Relaxed point defects in InTe (P-62c)

Each is one defect in a periodic cell, named by the atoms that it adds and removes. Nearby atoms may have rearranged, and its site needn't be the most stable one. Unless it was free, the lattice is the bulk crystal's, which may come from another functional.

One In vacancy (In27Te28, charge +1), relaxed in r2SCAN+rVV10:
55
Lattice="-5.6895 -9.8545 0 -11.379 0 0 0 0 -18.5796" pbc="T T T"
Te -12.292 -8.903 -16.965
Te -5.962 -3.151 -16.99
Te -9.104 -5.897 -16.891
Te -12.957 -4.55 -16.92
Te -2.368 -0.393 -16.873
Te -4.994 -7.486 -16.825
In -3.427 -2.71 -15.76
In -9.792 -8.392 -15.694
In -13.887 -6.932 -15.698
Te -10.267 -1.266 -15.714
In -6.574 -5.553 -15.643
In -7.37 -1.259 -15.366
In -10.679 -4.113 -15.289
In -11.051 -0.359 -13.1
In -3.227 -2.959 -12.972
In -9.668 -8.472 -12.907
In -13.654 -7.098 -12.921
In -6.481 -5.663 -12.868
In -7.145 -1.48 -12.599
In -10.468 -4.365 -12.534
Te -4.808 -7.752 -11.799
Te -2.204 -0.59 -11.81
Te -12.043 -8.905 -11.38
Te -13.037 -4.778 -11.404
Te -5.519 -3.434 -11.356
Te -8.78 -6.28 -11.318
Te -9.604 -1.972 -11.25
Te -8.138 -9.366 -7.19
Te -15.441 -7.983 -7.198
Te -11.378 -6.546 -7.237
Te -7.308 -5.152 -7.215
Te -3.25 -3.759 -7.212
Te -10.603 -2.363 -7.184
Te -6.525 -0.961 -7.236
In -12.978 -8.441 -5.859
In -4.086 -1.4 -5.851
In -5.698 -9.846 -5.816
In -8.953 -6.997 -5.832
In -4.877 -5.623 -5.821
In -12.22 -4.232 -5.784
In -8.154 -2.812 -5.815
In -12.958 -8.456 -3.079
In -4.095 -1.426 -3.066
In -8.96 -6.993 -3.042
In -4.875 -5.647 -3.037
In -12.212 -4.231 -3
In -8.175 -2.839 -3.032
In -11.358 -0.039 -3.018
Te -8.146 -9.384 -1.707
Te -15.395 -8.01 -1.687
Te -7.295 -5.18 -1.652
Te -6.523 -0.968 -1.694
Te -11.384 -6.589 -1.632
Te -3.283 -3.749 -1.647
Te -10.583 -2.374 -1.572

One In vacancy (In27Te28, charge -1), relaxed in r2SCAN+rVV10:
55
Lattice="-5.6895 -9.8545 0 -11.379 0 0 0 0 -18.5796" pbc="T T T"
Te -5.697 -3.286 -16.881
Te -12.178 -8.928 -16.806
Te -8.927 -6.077 -16.798
Te -13.021 -4.717 -16.787
Te -5.006 -7.757 -16.151
Te -9.915 -1.674 -16.161
Te -2.173 -0.443 -16.157
In -9.796 -8.38 -15.338
In -13.757 -7.044 -15.333
In -6.54 -5.522 -15.331
In -10.594 -4.288 -15.328
In -3.325 -2.892 -15.344
In -7.218 -1.412 -15.337
In -5.705 -9.846 -13.931
In -9.796 -8.378 -12.552
In -13.755 -7.047 -12.551
In -3.326 -2.898 -12.551
In -6.541 -5.523 -12.549
In -10.595 -4.291 -12.547
In -7.217 -1.412 -12.54
Te -5.006 -7.757 -11.727
Te -9.912 -1.68 -11.711
Te -2.175 -0.446 -11.731
Te -12.171 -8.926 -11.076
Te -8.926 -6.081 -11.08
Te -13.025 -4.719 -11.095
Te -5.691 -3.286 -11.001
Te -11.37 -6.575 -7.462
Te -8.124 -9.376 -7.443
Te -15.422 -7.989 -7.437
Te -7.299 -5.167 -7.442
Te -3.252 -3.747 -7.437
Te -10.575 -2.363 -7.44
Te -6.508 -0.953 -7.439
In -12.98 -8.446 -6.04
In -8.944 -7.017 -6.042
In -4.869 -5.631 -6.04
In -12.202 -4.239 -6.041
In -8.133 -2.82 -6.039
In -4.066 -1.395 -6.041
In 0 0.001 -6.04
In -8.944 -7.017 -3.251
In -4.869 -5.63 -3.251
In -4.067 -1.395 -3.251
In -5.688 -9.853 -3.246
In -12.981 -8.446 -3.249
In -12.202 -4.24 -3.25
In -8.134 -2.821 -3.249
Te -15.421 -7.987 -1.851
Te -3.252 -3.748 -1.855
Te -6.508 -0.953 -1.852
Te -8.126 -9.375 -1.849
Te -11.37 -6.576 -1.829
Te -7.298 -5.168 -1.849
Te -10.575 -2.364 -1.849

One In vacancy (In27Te28, charge -3), relaxed in r2SCAN+rVV10:
55
Lattice="-5.6895 -9.8545 0 -11.379 0 0 0 0 -18.5796" pbc="T T T"
Te -5.686 -3.274 -16.777
Te -12.196 -8.904 -16.701
Te -8.924 -6.118 -16.689
Te -12.985 -4.692 -16.704
Te -9.824 -1.768 -16.484
Te -4.952 -7.651 -16.436
Te -2.274 -0.474 -16.449
In -9.737 -8.484 -15.31
In -13.851 -7.02 -15.308
In -6.467 -5.593 -15.31
In -10.534 -4.195 -15.31
In -3.279 -2.809 -15.315
In -7.313 -1.423 -15.32
In -0.002 -0.001 -13.895
In -9.737 -8.483 -12.519
In -13.854 -7.015 -12.517
In -6.469 -5.587 -12.512
In -10.532 -4.194 -12.518
In -3.28 -2.806 -12.511
In -7.312 -1.42 -12.513
Te -4.953 -7.642 -11.38
Te -2.278 -0.471 -11.368
Te -9.82 -1.769 -11.339
Te -12.198 -8.902 -11.129
Te -8.925 -6.119 -11.136
Te -12.983 -4.687 -11.123
Te -5.687 -3.268 -11.046
Te -8.13 -9.383 -7.453
Te -15.436 -7.99 -7.455
Te -10.577 -2.359 -7.462
Te -11.386 -6.576 -7.432
Te -7.308 -5.168 -7.415
Te -3.256 -3.747 -7.406
Te -6.513 -0.947 -7.4
In -13.02 -8.435 -6.015
In -8.949 -7.043 -6.022
In -4.87 -5.651 -6.025
In -12.186 -4.215 -6.023
In -8.161 -2.818 -6.021
In -4.059 -1.381 -6.019
In -0.004 -0.002 -6.013
In -13.023 -8.439 -3.22
In -8.947 -7.046 -3.221
In -4.867 -5.653 -3.226
In -12.186 -4.215 -3.226
In -8.162 -2.822 -3.222
In -4.059 -1.382 -3.222
In -0.005 -0.003 -3.193
Te -8.141 -9.382 -1.774
Te -15.433 -7.981 -1.773
Te -11.386 -6.575 -1.816
Te -7.302 -5.171 -1.833
Te -3.254 -3.75 -1.841
Te -10.575 -2.371 -1.771
Te -6.515 -0.953 -1.841

One In vacancy (In27Te28, charge -2, atomic moments summing to 0.6 μB), relaxed in r2SCAN+rVV10:
55
Lattice="-5.6895 -9.8545 0 -11.379 0 0 0 0 -18.5796" pbc="T T T"
Te -5.699 -3.278 -16.867
Te -12.201 -8.914 -16.773
Te -8.929 -6.104 -16.764
Te -13.003 -4.702 -16.762
Te -4.99 -7.701 -16.281
Te -9.875 -1.718 -16.299
Te -2.23 -0.461 -16.289
In -9.786 -8.429 -15.337
In -13.804 -7.026 -15.331
In -6.511 -5.541 -15.337
In -10.565 -4.256 -15.331
In -3.32 -2.863 -15.347
In -7.254 -1.421 -15.34
In -5.713 -9.848 -13.93
In -9.786 -8.425 -12.55
In -13.799 -7.028 -12.546
In -6.511 -5.54 -12.547
In -10.564 -4.258 -12.547
In -3.321 -2.866 -12.547
In -7.251 -1.422 -12.536
Te -4.987 -7.701 -11.598
Te -9.872 -1.721 -11.574
Te -2.234 -0.462 -11.599
Te -12.195 -8.915 -11.104
Te -8.926 -6.104 -11.116
Te -13.005 -4.7 -11.119
Te -5.693 -3.28 -11.014
Te -8.125 -9.378 -7.457
Te -15.423 -7.989 -7.455
Te -11.372 -6.576 -7.462
Te -10.57 -2.364 -7.457
Te -7.295 -5.169 -7.447
Te -3.249 -3.748 -7.436
Te -6.505 -0.953 -7.436
In -12.99 -8.444 -6.042
In -8.941 -7.024 -6.045
In -4.866 -5.638 -6.043
In -12.193 -4.233 -6.042
In -8.136 -2.824 -6.042
In -4.06 -1.391 -6.042
In -11.377 -0.001 -6.047
In -12.991 -8.444 -3.248
In -8.941 -7.025 -3.248
In -4.867 -5.638 -3.248
In -12.193 -4.232 -3.248
In -8.137 -2.824 -3.248
In -4.061 -1.391 -3.249
In -11.377 -0.001 -3.244
Te -3.25 -3.748 -1.856
Te -6.507 -0.953 -1.855
Te -8.124 -9.378 -1.834
Te -15.425 -7.988 -1.835
Te -11.372 -6.575 -1.83
Te -7.296 -5.17 -1.845
Te -10.571 -2.364 -1.833

One Te vacancy (In28Te27, charge +2), relaxed in r2SCAN+rVV10:
55
Lattice="-5.6895 -9.8545 0 -11.379 0 0 0 0 -18.5796" pbc="T T T"
Te -12.158 -8.928 -16.863
Te -5.678 -3.291 -16.864
Te -4.93 -7.495 -16.765
Te -8.931 -6.075 -16.847
Te -12.99 -4.659 -16.834
Te -9.729 -1.843 -16.776
In -13.797 -7.037 -15.415
In -10.57 -4.182 -15.356
In -7.226 -1.402 -15.363
In -6.556 -5.601 -15.34
In -10.095 -8.008 -15.188
In -3.445 -3.326 -15.18
In -16.564 -9.75 -15.137
In -13.813 -7.029 -12.587
In -10.562 -4.227 -12.554
In -7.269 -1.408 -12.565
In -6.558 -5.585 -12.545
In -17.039 -9.839 -12.395
In -9.811 -8.399 -12.421
In -3.292 -2.909 -12.412
Te -4.879 -7.428 -11.172
Te -9.692 -1.908 -11.161
Te -2.47 -0.5 -11.216
Te -12.257 -8.92 -11.122
Te -8.949 -6.076 -11.09
Te -12.963 -4.743 -11.12
Te -5.737 -3.295 -11.07
Te -11.363 -6.581 -7.482
Te -7.308 -5.166 -7.453
Te -3.263 -3.747 -7.456
Te -6.503 -0.959 -7.457
Te -8.131 -9.358 -7.393
Te -15.403 -8.005 -7.385
Te -10.593 -2.376 -7.379
In -4.878 -5.626 -6.059
In -12.23 -4.271 -6.051
In -12.943 -8.456 -6.047
In -8.954 -6.993 -6.03
In -8.12 -2.82 -6.046
In -4.075 -1.405 -6.043
In -0.005 0 -6.021
In -12.945 -8.455 -3.267
In -4.879 -5.624 -3.274
In -12.235 -4.274 -3.271
In -8.126 -2.826 -3.26
In -4.067 -1.398 -3.251
In -0.023 0.001 -3.251
In -8.95 -7.018 -3.237
Te -15.402 -7.994 -1.928
Te -3.267 -3.758 -1.863
Te -10.599 -2.389 -1.923
Te -8.136 -9.379 -1.837
Te -11.374 -6.578 -1.819
Te -7.298 -5.168 -1.849
Te -6.509 -0.961 -1.85

One Te vacancy (In28Te27, charge -2), relaxed in r2SCAN+rVV10:
55
Lattice="-5.6895 -9.8545 0 -11.379 0 0 0 0 -18.5796" pbc="T T T"
Te -12.108 -9.042 -16.699
Te -12.943 -4.839 -16.722
Te -8.681 -5.97 -16.59
Te -9.782 -1.796 -16.645
Te -2.711 -0.798 -16.556
Te -5.055 -7.485 -16.539
In -7.027 -1.918 -15.553
In -13.839 -7.218 -15.394
In -6.102 -4.893 -15.397
In -9.705 -8.398 -15.335
In -10.532 -4.196 -15.349
In -3.634 -3.361 -15.343
In -0.211 -0.089 -15.33
In -7.217 -1.305 -12.682
In -5.758 -9.84 -12.564
In -13.8 -7.031 -12.589
In -6.499 -5.35 -12.623
In -10.592 -4.147 -12.554
In -9.785 -8.379 -12.531
In -3.345 -2.865 -12.55
Te -4.947 -7.421 -11.304
Te -8.908 -6.024 -11.196
Te -9.724 -1.798 -11.209
Te -2.498 -0.478 -11.181
Te -12.192 -8.817 -11.069
Te -13 -4.703 -11.133
Te -5.711 -3.174 -10.936
Te -11.362 -6.575 -7.486
Te -7.302 -5.173 -7.467
Te -3.249 -3.749 -7.459
Te -6.511 -0.945 -7.469
Te -8.131 -9.354 -7.384
Te -15.41 -7.993 -7.42
Te -10.597 -2.376 -7.393
In -4.873 -5.622 -6.056
In -8.119 -2.822 -6.059
In -5.685 -9.846 -6.023
In -12.957 -8.447 -6.047
In -8.955 -6.983 -6.023
In -12.222 -4.272 -6.031
In -4.085 -1.409 -6.049
In -12.964 -8.448 -3.256
In -4.878 -5.63 -3.263
In -8.119 -2.828 -3.27
In -4.081 -1.41 -3.253
In -5.689 -9.851 -3.248
In -8.961 -7.008 -3.237
In -12.221 -4.274 -3.246
Te -8.135 -9.377 -1.868
Te -15.409 -7.987 -1.874
Te -10.581 -2.385 -1.901
Te -11.377 -6.588 -1.793
Te -7.297 -5.163 -1.839
Te -3.269 -3.756 -1.84
Te -6.512 -0.964 -1.839

One Te vacancy (In28Te27, charge +1, atomic moments summing to 0.6 μB), relaxed in r2SCAN+rVV10:
55
Lattice="-5.6895 -9.8545 0 -11.379 0 0 0 0 -18.5796" pbc="T T T"
Te -12.043 -8.877 -16.68
Te -8.854 -6.206 -16.691
Te -5.583 -3.106 -16.708
Te -4.995 -7.659 -16.609
Te -13.137 -4.555 -16.644
Te -9.902 -1.806 -16.629
In -13.835 -7.05 -15.356
In -6.422 -5.517 -15.378
In -10.58 -4.298 -15.392
In -7.364 -1.32 -15.355
In -9.455 -8.717 -15.305
In -3.154 -2.406 -15.269
In -0.425 -0.097 -15.257
In -13.816 -7.04 -12.569
In -6.488 -5.557 -12.595
In -10.554 -4.256 -12.604
In -7.303 -1.379 -12.575
In -9.677 -8.517 -12.453
In -3.238 -2.74 -12.445
In -0.097 -0.033 -12.445
Te -12.185 -8.902 -11.165
Te -4.9 -7.492 -11.224
Te -8.905 -6.104 -11.188
Te -12.991 -4.702 -11.188
Te -9.735 -1.899 -11.214
Te -5.7 -3.257 -11.133
Te -2.439 -0.496 -10.92
Te -11.362 -6.587 -7.509
Te -7.315 -5.181 -7.481
Te -3.266 -3.758 -7.485
Te -6.504 -0.964 -7.486
Te -15.404 -8.012 -7.417
Te -10.596 -2.384 -7.414
Te -8.135 -9.358 -7.323
In -12.944 -8.46 -6.07
In -4.884 -5.636 -6.081
In -12.234 -4.278 -6.074
In -8.121 -2.83 -6.076
In -8.971 -6.967 -6.018
In -4.096 -1.438 -6.048
In -11.352 -0.016 -6.027
In -12.95 -8.455 -3.285
In -4.885 -5.634 -3.293
In -12.231 -4.273 -3.291
In -8.118 -2.833 -3.288
In -4.09 -1.419 -3.256
In -8.956 -7.001 -3.222
In -11.376 -0.008 -3.248
Te -8.137 -9.392 -1.879
Te -15.399 -7.988 -1.927
Te -7.291 -5.161 -1.851
Te -3.266 -3.772 -1.883
Te -10.583 -2.404 -1.935
Te -6.524 -0.96 -1.864
Te -11.389 -6.578 -1.825

One Te vacancy (In28Te27, charge -1, atomic moments summing to 0.6 μB), relaxed in r2SCAN+rVV10:
55
Lattice="-5.6895 -9.8545 0 -11.379 0 0 0 0 -18.5796" pbc="T T T"
Te -12.1 -9.038 -16.675
Te -13.045 -4.759 -16.719
Te -5.057 -7.419 -16.567
Te -8.729 -5.943 -16.632
Te -9.694 -1.821 -16.645
Te -2.645 -0.758 -16.6
In -9.658 -8.383 -15.363
In -13.843 -7.17 -15.406
In -6.198 -4.947 -15.363
In -10.588 -4.192 -15.364
In -7.017 -1.817 -15.423
In -3.691 -3.205 -15.328
In -0.137 -0.062 -15.348
In -5.734 -9.843 -12.58
In -9.733 -8.389 -12.573
In -13.814 -7.039 -12.613
In -6.506 -5.413 -12.585
In -10.596 -4.183 -12.576
In -7.195 -1.418 -12.578
In -3.364 -2.878 -12.528
Te -4.932 -7.447 -11.283
Te -12.172 -8.867 -11.173
Te -8.929 -6.045 -11.186
Te -13.008 -4.715 -11.163
Te -9.718 -1.831 -11.235
Te -2.476 -0.502 -11.208
Te -5.696 -3.24 -10.901
Te -11.37 -6.58 -7.472
Te -7.304 -5.174 -7.46
Te -6.513 -0.942 -7.454
Te -8.13 -9.354 -7.386
Te -15.404 -7.999 -7.408
Te -3.254 -3.75 -7.45
Te -10.598 -2.376 -7.396
In -4.876 -5.628 -6.053
In -8.124 -2.823 -6.056
In -17.064 -9.85 -6.025
In -12.959 -8.448 -6.027
In -8.956 -6.988 -6.024
In -12.225 -4.267 -6.032
In -4.08 -1.406 -6.047
In -5.688 -9.852 -3.252
In -4.877 -5.634 -3.263
In -8.124 -2.827 -3.269
In -4.079 -1.41 -3.257
In -12.966 -8.451 -3.242
In -8.961 -7.003 -3.241
In -12.224 -4.269 -3.249
Te -8.135 -9.372 -1.881
Te -15.413 -7.991 -1.874
Te -10.586 -2.383 -1.903
Te -11.377 -6.582 -1.801
Te -7.295 -5.162 -1.845
Te -3.27 -3.757 -1.847
Te -6.51 -0.968 -1.842

One interstitial In atom (In29Te28, charge +1), relaxed in r2SCAN+rVV10:
57
Lattice="-5.6895 -9.8545 0 -11.379 0 0 0 0 -18.5796" pbc="T T T"
Te -5.781 -3.34 -16.752
Te -4.971 -7.52 -16.662
Te -9.054 -6.193 -16.66
Te -13.088 -4.734 -16.708
Te -9.791 -1.921 -16.634
Te -2.557 -0.528 -16.539
Te -12.341 -8.932 -16.402
In -6.6 -5.639 -15.283
In -10.679 -4.264 -15.279
In -3.388 -2.939 -15.26
In -0.036 -0.017 -15.269
In -13.994 -6.945 -15.173
In -7.368 -1.558 -15.198
In -9.822 -8.455 -15.075
In -6.614 -5.602 -12.491
In -10.626 -4.271 -12.494
In -3.344 -2.903 -12.476
In -0.075 -0.013 -12.507
In -13.913 -7.016 -12.4
In -7.295 -1.45 -12.434
In -9.802 -8.445 -12.315
Te -9.792 -1.893 -11.183
Te -12.288 -8.925 -11.051
Te -5.022 -7.514 -11.119
Te -2.485 -0.578 -11.108
Te -8.994 -6.079 -11.014
Te -13.034 -4.697 -11.045
Te -5.735 -3.344 -11.005
Te -15.28 -7.893 -7.484
Te -11.297 -6.522 -7.545
Te -7.208 -5.11 -7.527
Te -3.223 -3.703 -7.542
Te -10.495 -2.348 -7.476
Te -6.45 -0.9 -7.517
Te -8.038 -9.286 -7.431
In -16.923 -9.791 -6.182
In -12.181 -4.195 -6.157
In -4.007 -1.356 -6.151
In -12.868 -8.397 -6.104
In -8.878 -6.905 -6.125
In -4.804 -5.568 -6.087
In -8.038 -2.783 -6.108
In -16.777 -9.823 -3.435
In -8.841 -6.894 -3.358
In -12.199 -4.1 -3.381
In -4 -1.395 -3.377
In -12.882 -8.392 -3.327
In -4.786 -5.575 -3.296
In -8.046 -2.824 -3.319
Te -7.913 -9.349 -2.174
Te -11.306 -6.438 -1.959
Te -10.487 -2.321 -1.963
Te -15.299 -7.93 -1.924
Te -7.206 -5.129 -1.858
Te -3.19 -3.676 -1.885
Te -6.416 -0.911 -1.915
In -10.179 -8.738 -0.09

One interstitial In atom (In29Te28, charge +3), relaxed in r2SCAN+rVV10:
57
Lattice="-5.6895 -9.8545 0 -11.379 0 0 0 0 -18.5796" pbc="T T T"
Te -8.964 -6.071 -16.763
Te -5.69 -3.298 -16.801
Te -12.152 -8.915 -16.744
Te -13.016 -4.741 -16.724
Te -9.792 -1.78 -16.48
Te -2.332 -0.5 -16.472
Te -4.958 -7.605 -16.44
In -9.763 -8.361 -15.296
In -13.745 -7.074 -15.283
In -6.611 -5.524 -15.292
In -10.616 -4.269 -15.284
In -3.308 -2.944 -15.303
In -7.186 -1.386 -15.309
In -11.385 -0.024 -14.876
In -9.737 -8.444 -12.495
In -13.832 -7.048 -12.479
In -6.563 -5.586 -12.498
In -10.549 -4.219 -12.478
In -3.278 -2.868 -12.507
In -7.255 -1.405 -12.514
In -11.381 -0.009 -12.149
Te -12.183 -8.916 -11.124
Te -4.896 -7.395 -11.08
Te -8.958 -6.125 -11.081
Te -12.992 -4.699 -11.123
Te -5.689 -3.3 -11.08
Te -9.63 -1.929 -11.073
Te -2.539 -0.549 -11.077
Te -8.218 -9.306 -7.505
Te -15.325 -7.929 -7.504
Te -11.37 -6.576 -7.504
Te -7.29 -5.156 -7.501
Te -3.252 -3.758 -7.455
Te -10.582 -2.477 -7.507
Te -6.506 -0.953 -7.468
In -11.374 -0.001 -6.432
In -12.943 -8.451 -6.078
In -8.951 -6.959 -6.084
In -4.887 -5.64 -6.094
In -12.22 -4.272 -6.067
In -8.136 -2.822 -6.101
In -4.052 -1.39 -6.107
In -11.364 0 -3.706
In -12.862 -8.459 -3.283
In -8.976 -6.881 -3.29
In -4.949 -5.57 -3.292
In -12.273 -4.315 -3.272
In -8.057 -2.783 -3.297
In -4.071 -1.47 -3.303
Te -8.005 -9.354 -2.133
Te -15.472 -8.079 -2.12
Te -10.629 -2.257 -2.104
Te -11.37 -6.57 -1.785
Te -7.329 -5.118 -1.818
Te -3.278 -3.777 -1.848
Te -6.454 -0.945 -1.849
In -5.702 -9.813 -0.003

One interstitial In atom (In29Te28, charge -1), loosely relaxed in r2SCAN+rVV10:
57
Lattice="-5.6895 -9.8545 0 -11.379 0 0 0 0 -18.5796" pbc="T T T"
Te -9.406 -1.21 -17.399
Te -5.126 -7.339 -16.838
Te -11.974 -8.804 -16.732
Te -5.685 -3.311 -16.733
Te -2.361 -0.693 -16.708
Te -9.06 -5.94 -16.512
Te -12.849 -4.722 -16.464
In -11.195 -0.019 -15.553
In -7.299 -1.294 -15.517
In -14.042 -7.221 -15.407
In -9.51 -8.557 -15.29
In -6.597 -5.532 -15.211
In -10.236 -3.256 -15.224
In -3.285 -2.948 -15.241
In -11.25 -6.187 -14.255
In -7.34 -1.47 -12.706
In -11.293 -0.118 -12.737
In -13.762 -7.171 -12.581
In -9.649 -8.524 -12.467
In -3.275 -2.994 -12.472
In -6.548 -5.683 -12.433
In -10.498 -4.295 -12.248
Te -12.134 -9.073 -11.203
Te -4.883 -7.642 -11.245
Te -2.286 -0.66 -11.231
Te -5.763 -3.29 -11.134
Te -9.667 -1.796 -11.114
Te -13.123 -4.866 -10.997
Te -8.838 -6.321 -10.875
Te -11.416 -6.607 -7.479
Te -3.326 -3.733 -7.456
Te -8.187 -9.375 -7.387
Te -15.443 -7.975 -7.374
Te -7.337 -5.152 -7.43
Te -10.62 -2.384 -7.363
Te -6.549 -0.962 -7.433
In -12.288 -4.283 -6.071
In -5.733 -9.84 -6.032
In -13.001 -8.466 -6.011
In -8.992 -6.995 -6.037
In -4.915 -5.601 -6.008
In -8.151 -2.82 -6.001
In -4.124 -1.409 -6.002
In -9.005 -7 -3.252
In -12.312 -4.318 -3.295
In -0.057 -0.017 -3.263
In -12.999 -8.487 -3.226
In -4.931 -5.65 -3.215
In -8.157 -2.846 -3.214
In -4.134 -1.442 -3.212
Te -10.681 -2.436 -1.956
Te -8.186 -9.369 -1.892
Te -15.455 -8.03 -1.882
Te -11.422 -6.59 -1.81
Te -7.361 -5.194 -1.793
Te -3.297 -3.785 -1.807
Te -6.551 -0.981 -1.785

One interstitial In atom (In29Te28, charge -3), relaxed in r2SCAN+rVV10:
57
Lattice="-5.6895 -9.8545 0 -11.379 0 0 0 0 -18.5796" pbc="T T T"
Te -9.144 -1.204 -17.319
Te -5.796 -7.41 -17.075
Te -2.093 -1.21 -17.023
Te -5.636 -3.29 -16.75
Te -11.426 -8.803 -16.64
Te -9.261 -5.496 -16.605
Te -13.167 -5.187 -16.572
In -11.183 -0.091 -15.671
In -14.381 -7.839 -15.592
In -8.562 -8.539 -15.507
In -10.936 -3.238 -15.503
In -7.008 -1.152 -15.465
In -6.787 -5.433 -15.304
In -3.216 -3.127 -15.299
In -11.279 -6.55 -14.649
In -5.672 -9.807 -12.865
In -7.277 -1.264 -12.669
In -9.814 -8.219 -12.619
In -13.59 -6.988 -12.635
In -10.683 -4.362 -12.615
In -6.611 -5.586 -12.523
In -3.207 -2.877 -12.523
Te -4.847 -7.501 -11.39
Te -9.763 -1.847 -11.428
Te -2.401 -0.398 -11.391
Te -5.72 -3.215 -11.219
Te -12.166 -8.963 -10.999
Te -8.914 -6.035 -10.924
Te -13.034 -4.618 -10.92
Te -11.401 -6.619 -7.375
Te -3.311 -3.776 -7.357
Te -6.547 -0.993 -7.354
Te -8.163 -9.407 -7.292
Te -15.445 -7.994 -7.294
Te -7.314 -5.166 -7.341
Te -10.584 -2.396 -7.279
In -12.265 -4.285 -5.966
In -12.995 -8.497 -5.925
In -8.965 -7.013 -5.942
In -4.914 -5.633 -5.876
In -8.127 -2.841 -5.865
In -4.123 -1.446 -5.906
In -0.02 -0.015 -5.914
In -12.3 -4.305 -3.181
In -13.001 -8.521 -3.13
In -8.982 -7.005 -3.149
In -4.946 -5.681 -3.068
In -8.144 -2.869 -3.057
In -4.143 -1.461 -3.102
In -0.029 -0.028 -3.131
Te -8.182 -9.38 -1.797
Te -10.674 -2.447 -1.794
Te -15.425 -8.05 -1.728
Te -11.418 -6.607 -1.736
Te -3.292 -3.804 -1.695
Te -7.368 -5.215 -1.627
Te -6.537 -0.979 -1.641

One interstitial In atom (In29Te28, charge -2, atomic moments summing to 0.6 μB), relaxed in r2SCAN+rVV10:
57
Lattice="-5.6895 -9.8545 0 -11.379 0 0 0 0 -18.5796" pbc="T T T"
Te -9.219 -1.206 -17.117
Te -5.705 -7.427 -16.889
Te -1.998 -1.212 -16.927
Te -5.635 -3.295 -16.801
Te -11.517 -8.833 -16.665
Te -9.201 -5.477 -16.674
Te -13.116 -5.088 -16.618
In -14.256 -7.676 -15.701
In -8.64 -8.505 -15.639
In -10.915 -3.212 -15.526
In -11.208 -0.04 -15.45
In -6.975 -1.221 -15.402
In -6.785 -5.367 -15.253
In -3.267 -3.107 -15.294
In -11.183 -6.504 -14.724
In -13.733 -7.089 -12.775
In -9.747 -8.271 -12.712
In -10.659 -4.333 -12.696
In -11.355 -0.011 -12.669
In -7.253 -1.35 -12.619
In -6.61 -5.576 -12.476
In -3.264 -2.884 -12.532
Te -4.861 -7.5 -11.315
Te -9.726 -1.923 -11.333
Te -2.445 -0.448 -11.333
Te -12.169 -8.923 -11.149
Te -13.052 -4.734 -11.126
Te -5.705 -3.242 -11.118
Te -8.969 -6.067 -10.996
Te -11.414 -6.613 -7.379
Te -7.324 -5.178 -7.35
Te -8.172 -9.406 -7.284
Te -15.456 -8.011 -7.294
Te -3.307 -3.773 -7.34
Te -10.601 -2.4 -7.282
Te -6.546 -0.984 -7.344
In -13.003 -8.485 -5.925
In -8.985 -7.012 -5.946
In -4.915 -5.646 -5.902
In -12.263 -4.288 -5.947
In -8.143 -2.849 -5.895
In -4.126 -1.438 -5.901
In -0.032 -0.024 -5.91
In -8.991 -7.005 -3.155
In -12.283 -4.304 -3.162
In -12.999 -8.492 -3.133
In -4.931 -5.659 -3.103
In -8.157 -2.856 -3.096
In -4.137 -1.446 -3.102
In -0.035 -0.028 -3.128
Te -8.182 -9.372 -1.787
Te -15.435 -8.028 -1.751
Te -10.66 -2.436 -1.79
Te -11.412 -6.603 -1.715
Te -7.353 -5.203 -1.679
Te -3.293 -3.792 -1.705
Te -6.554 -0.975 -1.675

One interstitial Te atom (In28Te29, charge +2), relaxed in r2SCAN+rVV10:
57
Lattice="-5.6895 -9.8545 0 -11.379 0 0 0 0 -18.5796" pbc="T T T"
Te -12.319 -8.841 -16.8
Te -9.057 -6.04 -16.804
Te -13.114 -4.728 -16.806
Te -5.777 -3.291 -16.821
Te -5.064 -7.497 -16.711
Te -2.551 -0.437 -16.472
Te -9.962 -1.89 -16.422
In -13.988 -7.012 -15.351
In -7.231 -1.339 -15.387
In -9.959 -8.254 -15.307
In -6.658 -5.571 -15.336
In -10.779 -4.387 -15.252
In -3.371 -2.946 -15.327
In -5.81 -9.668 -15.065
In -13.992 -7.008 -12.561
In -6.684 -5.599 -12.55
In -7.441 -1.399 -12.586
In -9.9 -8.42 -12.513
In -10.719 -4.285 -12.471
In -3.388 -2.897 -12.543
In -5.828 -9.798 -12.323
Te -12.37 -8.905 -11.199
Te -5.844 -3.271 -11.163
Te -9.835 -1.913 -11.182
Te -2.648 -0.532 -11.174
Te -5.027 -7.399 -11.092
Te -9.06 -6.127 -11.079
Te -13.146 -4.728 -11.095
Te -8.042 -9.31 -7.452
Te -15.197 -7.893 -7.472
Te -11.215 -6.559 -7.452
Te -3.15 -3.723 -7.473
Te -6.375 -0.918 -7.477
Te -7.161 -5.152 -7.428
Te -10.445 -2.385 -7.348
In -16.917 -9.753 -6.238
In -12.137 -4.258 -6.06
In -7.954 -2.789 -6.06
In -3.943 -1.38 -6.087
In -12.814 -8.435 -6.034
In -8.807 -6.982 -6.02
In -4.729 -5.595 -6.031
In -16.872 -9.625 -3.495
In -12.798 -8.432 -3.251
In -12.191 -4.338 -3.278
In -7.684 -2.81 -3.273
In -3.933 -1.445 -3.306
In -8.828 -6.873 -3.218
In -4.711 -5.616 -3.233
Te -10.385 -2.299 -2.281
Te -7.933 -9.4 -1.991
Te -15.241 -7.982 -1.873
Te -11.239 -6.553 -1.764
Te -7.123 -5.151 -1.76
Te -3.139 -3.722 -1.8
Te -6.278 -0.889 -1.783
Te -11.825 -1.178 -0.004
